Relaxed structures from a DFT study of an interstitial N2 molecule in amorphous In-Ga-Zn oxide (In:Ga:Zn = 3:1:1)

They can include metastable forms and reference structures, such as a clean host or a free molecule. Learned potentials proposed many of the starting structures, and made any amorphous part.

A periodic cell (Ga14In42N2O98Zn14), relaxed in r2SCAN:
170
Lattice="12.9995 0 0 0 12.9995 0 0 0 12.9995" pbc="T T T"
Ga 8.078 11.043 0.024
O 5.011 5.544 0.077
O 12.482 2.337 0.165
O 2.404 2.433 0.183
In 0.804 4.043 0.359
In 1.701 11.34 0.426
O 8.121 6.649 0.476
In 9.104 4.565 0.588
O 8.684 9.404 0.663
O 8.986 12.427 0.671
O 9.745 2.56 0.761
In 12.759 8.88 0.843
Zn 3.815 1.199 0.918
In 5.637 3.852 1.076
Zn 6.933 8.544 1.078
O 3.587 10.421 1.076
O 11.364 10.76 1.11
Ga 5.246 11.283 1.123
O 2.436 4.861 1.339
O 0.267 6.913 1.407
O 10.959 7.909 1.566
O 0.956 0.032 1.734
Zn 4.861 6.672 1.688
O 3.109 7.728 1.829
O 4.848 12.885 1.84
In 11.444 2.388 1.949
O 7.461 4.226 1.978
O 0.899 10.205 2.032
O 6.535 10.378 2.041
O 12.484 4.397 2.064
Ga 1.838 6.393 2.124
Ga 11.605 6.192 2.229
O 4.515 2.51 2.282
Ga 9.054 0.005 2.374
O 9.928 5.33 2.383
In 9.984 9.671 2.405
O 6.394 7.444 2.642
In 12.328 11.893 2.637
O 10.839 0.469 2.661
In 8.245 6.462 2.884
O 7.737 1.151 2.97
O 4.771 5.144 2.959
In 2.781 9.658 2.995
In 3.077 3.877 3.175
In 5.584 0.989 3.492
O 9.008 11.393 3.457
In 8.035 3.172 3.606
In 1.793 0.515 3.673
O 1.47 2.625 3.743
O 9.208 8.194 3.668
O 1.62 5.605 3.8
O 11.188 2.956 3.93
O 11.625 10.287 3.965
In 7.052 10.773 4.013
O 11.84 6.551 4.063
O 2.403 11.479 4.075
In 12.979 4.083 4.181
Zn 5.818 8.098 4.357
O 4.338 9.425 4.42
O 1.536 8.755 4.479
O 3.684 0.891 4.605
O 7.658 5.228 4.577
O 0.059 12.684 4.572
O 6.178 2.802 4.695
O 5.829 12.248 4.679
In 5.524 4.982 4.908
In 0.601 6.965 5.08
Zn 10.302 11.306 5.054
In 10.69 8.041 5.173
Ga 10.519 1.919 5.272
O 7.051 9.203 5.266
In 0.646 10.512 5.301
O 8.827 2.608 5.434
O 3.574 4.098 5.395
In 3.935 11.796 5.507
O 5.094 6.903 5.771
O 10.264 0.131 5.86
In 3.349 8.446 6.014
In 3.313 2.171 6.228
O 0.115 4.849 6.17
Zn 8.782 5.059 6.19
O 9.892 9.796 6.205
Ga 6.985 2.402 6.339
O 11.909 2.233 6.454
O 9.482 6.904 6.469
O 12.416 8.147 6.452
In 12.763 0.311 6.644
O 2.048 6.956 6.566
Zn 8.268 8.589 6.567
O 2.521 10.339 6.568
O 1.866 0.694 6.708
O 12.48 11.242 6.884
O 7.373 0.771 7.108
In 2.654 5.066 7.136
N 7.204 10.985 7.145
O 5.166 2.228 7.246
Ga 9.125 0.29 7.331
Ga 11.922 3.933 7.28
O 7.328 4.002 7.28
O 10.137 4.335 7.421
O 4.37 12.147 7.541
N 6.405 10.516 7.729
O 2.336 3.146 8.006
O 4.55 5.287 8.032
In 5.62 7.025 7.954
In 10.933 10.417 8.024
O 7.505 7.631 8.106
In 0.121 7.239 8.188
O 4.005 8.451 8.178
O 9.448 11.869 8.433
In 5.629 0.567 8.463
Zn 5.591 3.804 8.473
In 3.25 10.56 8.509
In 9.527 6.868 8.62
O 9.604 1.51 8.677
O 12.771 0.632 8.79
In 1.973 1.074 8.777
In 8.762 3.421 8.882
O 1.641 5.915 8.889
O 9.711 8.986 8.85
O 12.423 3.685 9.035
O 11.513 6.534 9.281
O 1.147 8.727 9.271
Zn 2.692 7.54 9.431
O 1.991 11.995 9.443
Zn 11.484 1.864 9.509
O 6.708 2.751 9.646
O 3.994 0.991 9.841
O 8.928 5.252 9.836
In 1.379 4.08 9.874
Zn 0.126 12.062 9.918
O 6.755 12.524 9.863
O 11.858 10.673 9.97
Ga 8.583 9.369 10.21
In 8.861 12.843 10.206
O 6.761 9.541 10.259
O 5.856 6.369 10.376
O 4.224 10.67 10.455
O 1.529 2.022 10.635
O 3.432 4.334 10.698
In 11.365 4.926 10.684
Zn 0.055 9.196 10.744
Ga 5.982 11.124 10.721
O 10.44 3.003 10.769
Zn 3.337 12.352 10.83
O 8.782 7.728 10.992
Zn 5.615 8.227 11.017
O 3.516 7.385 11.164
O 10.705 0.254 11.308
O 9.008 10.888 11.299
In 3.567 2.399 11.365
Ga 4.36 5.727 11.381
In 7.655 5.985 11.375
Ga 6.898 2.502 11.46
O 0.331 4.823 11.525
O 8.244 1.305 11.587
O 11.606 8.976 12.044
In 11.14 11.252 12.026
O 0.201 12.106 12.022
Ga 9.982 1.787 12.114
O 7.481 4.083 12.23
O 10.523 5.655 12.445
O 1.407 9.405 12.386
In 0.916 1.024 12.548
O 5.35 2.327 12.495
O 6.293 11.364 12.544
O 2.889 12.89 12.572
In 9.942 7.7 12.723
In 3.305 8.64 12.846
O 5.386 8.437 12.91

A periodic cell (Ga14In42N2O98Zn14), relaxed in HSE06:
170
Lattice="12.9995 0 0 0 12.9995 0 0 0 12.9995" pbc="T T T"
Ga 8.083 11.038 0.028
O 4.972 5.525 0.096
O 12.534 2.315 0.21
O 2.429 2.426 0.152
In 0.804 4.027 0.359
In 1.693 11.331 0.439
O 8.121 6.644 0.481
In 9.095 4.576 0.594
O 9.778 2.59 0.732
O 8.675 9.409 0.693
O 8.947 12.436 0.681
In 12.748 8.882 0.847
Zn 3.845 1.201 0.884
In 5.638 3.847 1.062
Zn 6.917 8.551 1.105
O 3.57 10.409 1.094
O 11.358 10.774 1.106
Ga 5.23 11.268 1.125
O 2.407 4.84 1.355
O 0.255 6.92 1.405
O 10.955 7.914 1.561
Zn 4.857 6.666 1.702
O 0.959 0.011 1.751
O 3.086 7.712 1.836
O 4.857 12.885 1.82
In 11.436 2.391 1.944
O 7.457 4.188 1.958
O 0.892 10.191 2.031
O 12.476 4.404 2.062
Ga 1.815 6.379 2.123
O 6.497 10.363 2.061
Ga 11.604 6.202 2.242
O 4.527 2.512 2.27
O 9.925 5.344 2.377
In 9.997 9.668 2.42
Ga 9.042 12.994 2.381
O 10.825 0.473 2.648
In 12.312 11.912 2.628
O 6.404 7.423 2.659
In 8.258 6.472 2.894
O 7.72 1.137 2.969
O 4.764 5.135 2.969
In 2.749 9.641 3.008
In 3.091 3.873 3.171
In 5.572 0.981 3.474
O 8.993 11.383 3.456
In 7.997 3.154 3.594
In 1.794 0.515 3.665
O 1.5 2.622 3.729
O 9.235 8.185 3.681
O 1.606 5.605 3.798
O 11.25 2.911 3.932
O 11.622 10.336 3.941
In 7.046 10.785 4.002
O 11.847 6.591 4.059
O 2.412 11.481 4.074
In 0.008 4.066 4.156
Zn 5.809 8.099 4.368
O 4.294 9.369 4.413
O 1.491 8.779 4.518
O 3.676 0.896 4.604
O 7.657 5.211 4.553
O 0.08 12.693 4.582
O 6.169 2.787 4.691
O 5.806 12.241 4.652
In 5.532 4.986 4.895
In 0.601 6.948 5.1
Zn 10.295 11.292 5.061
In 10.684 7.996 5.208
O 7.048 9.225 5.249
Ga 10.521 1.902 5.26
In 0.655 10.56 5.285
O 8.832 2.602 5.392
O 3.595 4.097 5.405
In 3.93 11.828 5.501
O 10.23 0.124 5.849
O 5.127 6.883 5.782
In 3.317 8.467 6.024
O 0.078 4.82 6.126
In 3.328 2.18 6.228
Zn 8.783 5.037 6.172
O 9.92 9.77 6.217
Ga 6.989 2.389 6.322
O 11.883 2.19 6.477
O 2.093 6.921 6.525
O 9.45 6.887 6.485
O 12.392 8.045 6.491
Zn 8.258 8.593 6.552
O 2.544 10.377 6.57
In 12.789 0.309 6.654
O 1.878 0.723 6.724
O 12.47 11.243 6.87
O 7.381 0.778 7.113
N 7.215 11.008 7.146
O 5.173 2.228 7.244
In 2.717 5.076 7.156
Ga 9.13 0.296 7.337
Ga 11.919 3.911 7.256
O 7.337 3.981 7.257
O 10.137 4.299 7.398
O 4.408 12.178 7.518
N 6.429 10.522 7.72
In 5.615 7.064 7.933
O 2.363 3.163 8.005
In 10.933 10.423 8.037
O 4.581 5.319 8.075
O 7.491 7.666 8.111
In 0.079 7.188 8.229
O 3.993 8.473 8.167
Zn 5.62 3.814 8.447
O 9.463 11.88 8.441
In 5.643 0.588 8.473
In 3.313 10.617 8.484
In 9.5 6.881 8.625
O 9.6 1.513 8.684
O 12.791 0.631 8.789
In 1.982 1.092 8.781
In 8.765 3.422 8.855
O 1.64 5.91 8.868
O 9.73 8.986 8.875
O 12.437 3.691 9.011
O 11.469 6.499 9.298
O 1.084 8.667 9.29
Zn 2.674 7.563 9.438
O 2.012 12.008 9.421
Zn 11.494 1.878 9.475
O 6.723 2.761 9.638
O 4.002 1.012 9.841
O 8.877 5.253 9.791
In 1.376 4.088 9.865
Zn 0.149 12.062 9.92
O 6.77 12.537 9.862
O 11.867 10.685 9.975
Ga 8.589 9.37 10.222
In 8.872 12.842 10.213
O 6.77 9.551 10.275
O 5.864 6.389 10.43
O 4.252 10.719 10.419
O 1.54 2.032 10.626
O 3.415 4.362 10.709
In 11.368 4.915 10.695
Ga 6.004 11.139 10.725
O 10.464 3.004 10.76
Zn 0.036 9.19 10.763
Zn 3.336 12.373 10.826
O 8.775 7.733 11.01
Zn 5.636 8.238 11.058
O 3.502 7.398 11.175
O 10.691 0.245 11.326
In 3.574 2.433 11.343
O 9.014 10.888 11.309
Ga 6.909 2.518 11.448
Ga 4.357 5.747 11.393
In 7.675 5.979 11.367
O 0.323 4.793 11.525
O 8.249 1.318 11.57
In 11.152 11.257 12.027
O 0.209 12.115 12.028
Ga 9.978 1.796 12.096
O 11.59 8.984 12.063
O 7.49 4.091 12.223
O 10.476 5.658 12.411
O 1.402 9.404 12.404
In 0.947 1.019 12.543
O 5.354 2.345 12.47
O 6.293 11.341 12.554
O 2.878 12.865 12.579
In 9.928 7.699 12.737
O 5.359 8.434 12.941
In 3.284 8.624 12.872
